Relaxed surfaces of Ti3Sc3Hf6AsTe23 (P31m)

Miller indices refer to the conventional cell with roughly a = 13.6 Å, c = 6.8 Å. A slab's termination, or an adsorbate's site, needn't be the most stable one. Unless it was free, the lattice is the bulk crystal's, which may come from another functional.

A (0001) slab (2 As, 12 Hf, 6 Sc, 46 Te and 6 Ti atoms), relaxed in r2SCAN with the first 24 atoms held:
72
Lattice="13.6819 0 0 -6.8409 11.8488 0 0 0 25.3031" pbc="T T F"
As 0 0 10.622
Te 6.811 0 11
Te 3.352 1.888 10.961
Te 10.371 1.959 10.961
Te -0.041 3.847 10.961
Te 6.841 3.95 10.998
Te -3.406 5.899 11
Te 3.435 5.95 11
Te 0 7.899 10.998
Te 6.8 8.002 10.961
Te 3.53 9.89 10.961
Te -3.489 9.961 10.961
Te 4.441 0 14.345
Te 11.487 0 14.339
Te 1.097 1.9 14.339
Te 7.964 1.98 14.304
Te -2.22 3.846 14.345
Te 4.574 3.962 14.304
Te 1.144 5.942 14.304
Te 7.985 5.907 14.304
Te -2.267 7.887 14.304
Te 4.62 8.003 14.345
Te -5.744 9.948 14.339
Te 1.123 9.869 14.304
Te 4.437 0 7.52
Te 11.486 0 7.525
Te 1.098 1.902 7.525
Te 7.958 1.984 7.476
Te -2.218 3.842 7.52
Te 4.58 3.965 7.476
Te 1.144 5.948 7.476
Te 7.985 5.9 7.476
Te -2.261 7.884 7.476
Te 4.622 8.006 7.52
Te -5.743 9.947 7.525
Te 1.117 9.865 7.476
Sc 9.137 0 9.233
Hf 5.661 1.966 9.24
Sc 2.273 3.936 9.233
Hf 9.149 3.92 9.24
Hf -1.128 5.886 9.24
Hf 5.713 5.963 9.24
Sc -4.568 7.913 9.233
Hf 2.308 7.929 9.24
Hf -1.18 9.883 9.24
Ti 2.137 0 9.273
Ti -1.069 1.851 9.273
Ti 5.772 9.998 9.273
Ti 2.164 0 16.081
Sc 9.138 0 16.065
Ti -1.082 1.874 16.081
Hf 5.664 1.967 16.067
Sc 2.272 3.935 16.065
Hf 9.146 3.922 16.067
Hf -1.128 5.889 16.067
Hf 5.713 5.96 16.067
Sc -4.569 7.914 16.065
Hf 2.305 7.927 16.067
Hf -1.177 9.882 16.067
Ti 5.759 9.975 16.081
As 0 0 17.373
Te 6.813 0 17.829
Te 3.358 1.885 17.786
Te 10.371 1.965 17.786
Te -0.047 3.85 17.786
Te 6.841 3.95 17.829
Te -3.406 5.9 17.829
Te 3.435 5.949 17.829
Te 0 7.899 17.829
Te 6.794 7.999 17.786
Te 3.53 9.883 17.786
Te -3.483 9.964 17.786
